Relaxed crystal structures

Sr2RuO6I (P4/nmm), relaxed in r2SCAN:
{"group": "P4/nmm", "origin": 2, "cell": {"a": 5.891, "c": 9.142}, "sites": [["Sr", "2a", 0.75, 0.25, 0], ["Sr", "2c", 0.25, 0.25, 0.299], ["Ru", "2c", 0.25, 0.25, 0.7877], ["I", "2b", 0.75, 0.25, 0.5], ["O", "2c", 0.25, 0.25, 0.0187], ["O", "2c", 0.25, 0.25, 0.5994], ["O", "8j", 0.0318, 0.0318, 0.818]]}

Sr2RuO6I (R-3), relaxed in r2SCAN:
{"group": "R-3", "cell": {"a": 5.606, "c": 51.79}, "sites": [["Ru", "3a", 0, 0, 0], ["Ru", "6c", "2/3", "1/3", 0.0448], ["Sr", "6c", "1/3", "2/3", 0.023], ["Sr", "6c", 0, 0, 0.0654], ["Sr", "6c", "1/3", "2/3", 0.0982], ["I", "6c", "2/3", "1/3", 0.1288], ["I", "3b", 0, 0, 0.5], ["O", "18f", 0.3271, 0.2103, 0.0212], ["O", "18f", 0.4577, 0.0071, 0.0628], ["O", "18f", 0.3416, 0.2273, 0.1129]]}

Sr2RuO6I (P-1), relaxed in r2SCAN:
{"group": "P-1", "cell": {"a": 5.629, "b": 5.563, "c": 46.035, "alpha": 89.93, "beta": 86.32, "gamma": 120.47}, "sites": [["Ru", "2i", 0.9554, 0.9805, 0.0461], ["Ru", "2i", 0.2537, 0.6243, 0.0973], ["Ru", "2i", 0.5506, 0.2742, 0.147], ["Ru", "2i", 0.8418, 0.9172, 0.1982], ["I", "2i", 0.7876, 0.8738, 0.2936], ["I", "2i", 0.6793, 0.7864, 0.3997], ["I", "2i", 0.4787, 0.2283, 0.4648], ["I", "2i", 0.0317, 0.3217, 0.4544], ["Sr", "2i", 0.3157, 0.6568, 0.0183], ["Sr", "2i", 0.6041, 0.3011, 0.0699], ["Sr", "2i", 0.9049, 0.949, 0.1218], ["Sr", "2i", 0.196, 0.5975, 0.1742], ["Sr", "2i", 0.4975, 0.2367, 0.2279], ["Sr", "2i", 0.1419, 0.5509, 0.2669], ["Sr", "2i", 0.4388, 0.1988, 0.3137], ["Sr", "2i", 0.0699, 0.5069, 0.3555], ["O", "2i", 0.3033, 0.1902, 0.0278], ["O", "2i", 0.7816, 0.119, 0.0252], ["O", "2i", 0.8533, 0.6582, 0.0268], ["O", "2i", 0.5769, 0.7604, 0.0714], ["O", "2i", 0.1256, 0.837, 0.0773], ["O", "2i", 0.0486, 0.3028, 0.075], ["O", "2i", 0.4553, 0.9456, 0.1226], ["O", "2i", 0.9237, 0.4812, 0.1253], ["O", "2i", 0.3918, 0.4103, 0.1183], ["O", "2i", 0.1875, 0.0675, 0.1668], ["O", "2i", 0.7071, 0.1441, 0.1737], ["O", "2i", 0.6481, 0.6055, 0.1679], ["O", "2i", 0.5075, 0.7707, 0.2186], ["O", "2i", -0.0395, 0.7054, 0.2155], ["O", "2i", 0.0421, 0.2359, 0.2174], ["O", "2i", 0.1251, 1.0061, 0.2711], ["O", "2i", 0.6798, 0.0812, 0.2713], ["O", "2i", 0.6052, 0.5552, 0.2715], ["O", "2i", 0.453, 0.7438, 0.3164], ["O", "2i", 0.8932, 0.6701, 0.3168], ["O", "2i", -0.0264, 0.1884, 0.316], ["O", "2i", 0.0106, 0.8284, 0.3883], ["O", "2i", 0.6846, 0.0715, 0.3804], ["O", "2i", 0.4536, 0.4956, 0.3784]]}

Sr2RuO6I (P21/c), relaxed in r2SCAN:
{"group": "P2_1/n", "cell": {"a": 5.202, "b": 5.459, "c": 10.402, "beta": 81.97}, "sites": [["I", "2b", 0.5, 0, 0], ["Ru", "2c", 0, 0.5, 0], ["Sr", "4e", 0.9833, 0.021, 0.2358], ["O", "4e", 0.1178, 0.488, 0.1656], ["O", "4e", 0.7296, 0.2639, 0.078], ["O", "4e", 0.2403, 0.2394, 0.9221]]}

Sr2RuO6I (R-3), relaxed in r2SCAN:
{"group": "R-3", "cell": {"a": 5.667, "c": 52.741}, "sites": [["Ru", "3a", 0, 0, 0], ["Ru", "6c", 0, 0, 0.0487], ["Sr", "6c", "1/3", "2/3", 0.023], ["Sr", "6c", "2/3", "1/3", 0.0625], ["Sr", "6c", "1/3", "2/3", 0.0999], ["I", "6c", 0, 0, 0.1294], ["I", "3b", 0, 0, 0.5], ["O", "18f", 0.3162, 0.2049, 0.0223], ["O", "18f", 0.6702, 0.7819, 0.0646], ["O", "18f", 0.3197, 0.2232, 0.1137]]}

Sr3RuIO9 (R-3), relaxed in r2SCAN:
{"group": "R-3", "cell": {"a": 5.493, "c": 45.105}, "sites": [["Ru", "6c", "1/3", "2/3", 0.0005], ["Sr", "6c", 0, 0, 0.0538], ["Sr", "6c", "2/3", "1/3", 0.0966], ["Sr", "6c", 0, 0, 0.1469], ["I", "6c", "1/3", "2/3", 0.1158], ["O", "18f", 0.3932, 0.005, 0.0226], ["O", "18f", 0.2081, 0.3471, 0.0917], ["O", "18f", 0.4639, 0.993, 0.1384]]}

Sr2RuO6I (P-1), relaxed in r2SCAN:
{"group": "P-1", "cell": {"a": 5.593, "b": 5.587, "c": 39.564, "alpha": 88.44, "beta": 91.02, "gamma": 120.05}, "sites": [["Ru", "1a", 0, 0, 0], ["Ru", "2i", 0.6689, 0.3237, 0.0565], ["Ru", "2i", 0.3378, 0.6471, 0.1145], ["Ru", "2i", 0.0072, 0.9705, 0.1743], ["I", "2i", 0.0114, 0.9512, 0.286], ["I", "2i", 0.0295, 0.9361, 0.4016], ["I", "2i", 0.6855, 0.2466, 0.4514], ["I", "1h", 0.5, 0.5, 0.5], ["Sr", "2i", 0.3346, 0.6617, 0.029], ["Sr", "2i", 0.0033, 0.9851, 0.0867], ["Sr", "2i", 0.6725, 0.308, 0.1477], ["Sr", "2i", 0.3417, 0.6304, 0.2124], ["Sr", "2i", 0.6763, 0.2893, 0.2577], ["Sr", "2i", 0.3456, 0.6133, 0.3125], ["Sr", "2i", 0.6845, 0.2736, 0.3586], ["O", "2i", 0.339, 0.2116, 0.0278], ["O", "2i", 0.7863, 0.1157, 0.0282], ["O", "2i", 0.8818, 0.659, 0.028], ["O", "2i", 0.4545, 0.9835, 0.0835], ["O", "2i", 0.004, 0.4398, 0.0837], ["O", "2i", 0.5478, 0.5333, 0.0834], ["O", "2i", 0.6697, 0.8567, 0.139], ["O", "2i", 0.1265, 0.7595, 0.1393], ["O", "2i", 0.2231, 0.3129, 0.1391], ["O", "2i", 0.3346, 0.0808, 0.1959], ["O", "2i", 0.894, 0.1798, 0.1957], ["O", "2i", 0.7941, 0.6396, 0.1958], ["O", "2i", 0.687, 0.8316, 0.2602], ["O", "2i", 0.1335, 0.7559, 0.2602], ["O", "2i", 0.2088, 0.2791, 0.2602], ["O", "2i", 0.3346, 0.07, 0.3119], ["O", "2i", 0.8897, 0.1451, 0.3122], ["O", "2i", 0.813, 0.6253, 0.3121], ["O", "2i", 0.7016, 0.853, 0.3824], ["O", "2i", 0.1126, 0.7087, 0.3794], ["O", "2i", 0.253, 0.2619, 0.3802]]}

Sr2RuO6I (P-1), relaxed in r2SCAN:
{"group": "P-1", "cell": {"a": 5.651, "b": 5.593, "c": 45.12, "alpha": 89.49, "beta": 86.59, "gamma": 120.63}, "sites": [["Ru", "2i", 0.9609, 0.9654, 0.0461], ["Ru", "2i", 0.1952, 0.5769, 0.1966], ["Ru", "2i", 0.4921, 0.2202, 0.248], ["Ru", "2i", 0.7867, 0.8637, 0.3001], ["I", "2i", 0.2553, 0.597, 0.1005], ["I", "2i", 0.6848, 0.7832, 0.4019], ["I", "2i", 0.4806, 0.2306, 0.4638], ["I", "2i", 0.0335, 0.3262, 0.4552], ["Sr", "2i", 0.3209, 0.6559, 0.0191], ["Sr", "2i", 0.6112, 0.2792, 0.0739], ["Sr", "2i", 0.901, 0.9314, 0.1318], ["Sr", "2i", 0.5466, 0.2535, 0.1693], ["Sr", "2i", 0.8436, 0.897, 0.2218], ["Sr", "2i", 0.1402, 0.543, 0.2747], ["Sr", "2i", 0.4389, 0.1893, 0.3213], ["Sr", "2i", 0.0703, 0.4953, 0.3613], ["O", "2i", 0.3063, 0.1791, 0.0283], ["O", "2i", 0.7889, 0.1222, 0.0282], ["O", "2i", 0.8415, 0.6558, 0.0249], ["O", "2i", 0.5689, 0.7018, 0.0731], ["O", "2i", 0.1513, 0.7702, 0.0713], ["O", "2i", 0.0548, 0.2474, 0.0807], ["O", "2i", 0.4467, 0.9296, 0.1189], ["O", "2i", 0.9227, 0.4833, 0.1218], ["O", "2i", 0.3773, 0.4107, 0.1233], ["O", "2i", 0.5327, 0.7141, 0.1762], ["O", "2i", 0.0859, 0.792, 0.177], ["O", "2i", 0.9988, 0.2577, 0.1767], ["O", "2i", 0.3922, 0.8986, 0.2248], ["O", "2i", 0.8438, 0.4398, 0.2252], ["O", "2i", 0.3089, 0.3487, 0.2232], ["O", "2i", 0.1428, 0.0004, 0.2724], ["O", "2i", 0.678, 0.0926, 0.274], ["O", "2i", 0.5882, 0.5373, 0.273], ["O", "2i", 0.4506, 0.7379, 0.3215], ["O", "2i", 0.8924, 0.6484, 0.3211], ["O", "2i", 0.9876, 0.1808, 0.3212], ["O", "2i", 0.0236, 0.8556, 0.3888], ["O", "2i", 0.6561, 0.049, 0.3822], ["O", "2i", 0.4711, 0.4832, 0.3808]]}

Sr2RuO6I (P-1), relaxed in r2SCAN:
{"group": "P-1", "cell": {"a": 5.522, "b": 5.569, "c": 34.951, "alpha": 88.89, "beta": 86.9, "gamma": 119.35}, "sites": [["Ru", "2i", 0.9061, 0.928, 0.1258], ["Ru", "2i", 0.5467, 0.2362, 0.193], ["Ru", "2i", 0.1814, 0.5517, 0.2606], ["I", "1a", 0, 0, 0], ["I", "2i", 0.1107, 0.479, 0.3874], ["I", "2i", 0.7529, 0.7996, 0.4428], ["I", "1f", 0.5, 0, 0.5], ["Sr", "2i", 0.3176, 0.6544, 0.031], ["Sr", "2i", 0.6159, 0.2945, 0.0847], ["Sr", "2i", 0.2276, 0.578, 0.1597], ["Sr", "2i", 0.8643, 0.8959, 0.2292], ["Sr", "2i", 0.4977, 0.2051, 0.2927], ["Sr", "2i", 0.8025, 0.8441, 0.341], ["O", "2i", 0.3093, 0.1855, 0.0292], ["O", "2i", 0.7942, 0.1307, 0.0282], ["O", "2i", 0.8521, 0.6718, 0.0312], ["O", "2i", 0.6145, 0.7809, 0.0975], ["O", "2i", 0.1434, 0.8413, 0.1017], ["O", "2i", 0.0608, 0.2791, 0.1041], ["O", "2i", 0.1999, 0.0737, 0.168], ["O", "2i", 0.6855, 0.0095, 0.1665], ["O", "2i", 0.7283, 0.5269, 0.1538], ["O", "2i", 0.3578, 0.9321, 0.2316], ["O", "2i", 0.883, 0.3938, 0.2213], ["O", "2i", 0.4185, 0.4533, 0.2222], ["O", "2i", 0.4846, 0.7159, 0.29], ["O", "2i", 0.9585, 0.6565, 0.2888], ["O", "2i", 0.0318, 0.2037, 0.2853], ["O", "2i", 0.227, 0.8182, 0.3654], ["O", "2i", 0.7984, 0.2799, 0.3627], ["O", "2i", 0.3437, 0.3843, 0.3623]]}

Sr2RuO6I (P-1), relaxed in r2SCAN:
{"group": "P-1", "cell": {"a": 5.611, "b": 5.572, "c": 47.64, "alpha": 89.33, "beta": 84.59, "gamma": 120.18}, "sites": [["Ru", "2i", 0.9407, 0.9691, 0.0446], ["Ru", "2i", 0.2183, 0.5993, 0.0942], ["Ru", "2i", 0.4956, 0.2337, 0.1424], ["Ru", "2i", 0.7682, 0.8639, 0.192], ["I", "2i", 0.6767, 0.8004, 0.2845], ["I", "2i", 0.2548, 0.0474, 0.3902], ["I", "2i", 0.7751, 0.8085, 0.4658], ["I", "2i", 0.2332, 0.7068, 0.4564], ["Sr", "2i", 0.3103, 0.653, 0.0177], ["Sr", "2i", 0.5795, 0.2838, 0.0678], ["Sr", "2i", 0.8596, 0.9164, 0.1181], ["Sr", "2i", 0.1304, 0.5496, 0.1687], ["Sr", "2i", 0.4111, 0.1772, 0.2204], ["Sr", "2i", 0.0389, 0.4838, 0.2579], ["Sr", "2i", 0.3199, 0.121, 0.3033], ["Sr", "2i", -0.0566, 0.4136, 0.344], ["O", "2i", 0.2939, 0.1848, 0.0266], ["O", "2i", 0.7682, 0.1093, 0.0247], ["O", "2i", 0.8457, 0.6526, 0.026], ["O", "2i", 0.5578, 0.7397, 0.07], ["O", "2i", 0.1063, 0.8217, 0.0742], ["O", "2i", 0.0257, 0.2864, 0.0723], ["O", "2i", 0.4086, 0.913, 0.1186], ["O", "2i", 0.8719, 0.4523, 0.1205], ["O", "2i", 0.3371, 0.3749, 0.1155], ["O", "2i", 0.1293, 0.0162, 0.1622], ["O", "2i", 0.654, 0.0979, 0.1671], ["O", "2i", 0.5848, 0.5549, 0.1631], ["O", "2i", 0.4234, 0.7177, 0.2114], ["O", "2i", 0.8765, 0.6459, 0.2093], ["O", "2i", -0.0403, 0.1778, 0.2105], ["O", "2i", 0.0213, -0.0608, 0.2625], ["O", "2i", 0.5728, 0.0089, 0.2627], ["O", "2i", 0.502, 0.4886, 0.2633], ["O", "2i", 0.3371, 0.666, 0.3074], ["O", "2i", 0.7791, 0.5956, 0.3071], ["O", "2i", 0.8493, 0.1093, 0.3061], ["O", "2i", 0.573, 0.0504, 0.3804], ["O", "2i", -0.0007, 0.6937, 0.3858], ["O", "2i", 0.2451, 0.2129, 0.3574]]}

Sr2RuO6I (R-3), relaxed in r2SCAN+rVV10:
{"group": "R-3", "cell": {"a": 5.579, "c": 51.032}, "sites": [["Ru", "3a", 0, 0, 0], ["Ru", "6c", "2/3", "1/3", 0.0453], ["Sr", "6c", "1/3", "2/3", 0.0232], ["Sr", "6c", 0, 0, 0.0665], ["Sr", "6c", "1/3", "2/3", 0.0992], ["I", "6c", "2/3", "1/3", 0.1298], ["I", "3b", 0, 0, 0.5], ["O", "18f", 0.3279, 0.2094, 0.0214], ["O", "18f", 0.4586, 0.0057, 0.0637], ["O", "18f", 0.338, 0.2181, 0.1137]]}

Sr2RuO6I (P-1), relaxed in r2SCAN+rVV10:
{"group": "P-1", "cell": {"a": 5.591, "b": 5.549, "c": 46.179, "alpha": 90.94, "beta": 84.82, "gamma": 120.3}, "sites": [["Ru", "2i", 0.9496, 0.9841, 0.0455], ["Ru", "2i", 0.2379, 0.6312, 0.0966], ["Ru", "2i", 0.525, 0.2828, 0.146], ["Ru", "2i", 0.8073, 0.9298, 0.1971], ["I", "2i", 0.7354, 0.8948, 0.2913], ["I", "2i", 0.3398, 0.1921, 0.3995], ["I", "2i", 0.7649, 0.7965, 0.4678], ["I", "2i", 0.2269, 0.7022, 0.4577], ["Sr", "2i", 0.3138, 0.6587, 0.0183], ["Sr", "2i", 0.5935, 0.3066, 0.0694], ["Sr", "2i", 0.8841, 0.9567, 0.121], ["Sr", "2i", 0.1652, 0.6078, 0.173], ["Sr", "2i", 0.4564, 0.2517, 0.2259], ["Sr", "2i", 0.0922, 0.5704, 0.2645], ["Sr", "2i", 0.3823, 0.2224, 0.3112], ["Sr", "2i", 1.0112, 0.5269, 0.3526], ["O", "2i", 0.3015, 0.1924, 0.0271], ["O", "2i", 0.7766, 0.1212, 0.0249], ["O", "2i", 0.8488, 0.6598, 0.0264], ["O", "2i", 0.5705, 0.7662, 0.0713], ["O", "2i", 0.1165, 0.8444, 0.0763], ["O", "2i", 0.0401, 0.3096, 0.074], ["O", "2i", 0.4328, 0.9532, 0.1217], ["O", "2i", 0.8995, 0.4902, 0.124], ["O", "2i", 0.3673, 0.4167, 0.1179], ["O", "2i", 0.1594, 0.0756, 0.1661], ["O", "2i", 0.6817, 0.1533, 0.1721], ["O", "2i", 0.6198, 0.6135, 0.1671], ["O", "2i", 0.4658, 0.7845, 0.2172], ["O", "2i", 0.9242, 0.72, 0.2146], ["O", "2i", 1.0018, 0.2514, 0.2161], ["O", "2i", 0.0774, 1.0314, 0.2687], ["O", "2i", 0.6247, 0.0957, 0.2691], ["O", "2i", 0.5581, 0.5744, 0.2694], ["O", "2i", 0.3984, 0.764, 0.3148], ["O", "2i", 0.8465, 0.6986, 0.3143], ["O", "2i", 0.9104, 0.2104, 0.3139], ["O", "2i", 0.6489, 0.1733, 0.3903], ["O", "2i", 1.0676, 0.8525, 0.3911], ["O", "2i", 0.3569, 0.3812, 0.3667]]}

Sr2RuO6I (Pmn21), relaxed in r2SCAN:
{"group": "Pmn2_1", "cell": {"a": 11.272, "b": 7.231, "c": 8.473}, "sites": [["Sr", "2a", 0, 0.0243, 0], ["Sr", "2a", 0, 0.9315, 0.4776], ["Sr", "4b", 0.2099, 0.3742, 0.341], ["Ru", "4b", 0.2338, 0.8474, 0.2126], ["I", "2a", 0, 0.4011, 0.6684], ["I", "2a", 0, 0.4679, 0.063], ["O", "2a", 0, 0.3158, 0.4628], ["O", "2a", 0, 0.6502, 0.656], ["O", "4b", 0.124, 0.0492, 0.7338], ["O", "4b", 0.1387, 0.0544, 0.2523], ["O", "4b", 0.1684, 0.723, 0.3712], ["O", "4b", 0.1792, 0.4051, 0.6556], ["O", "4b", 0.1779, 0.8338, 0.0166]]}
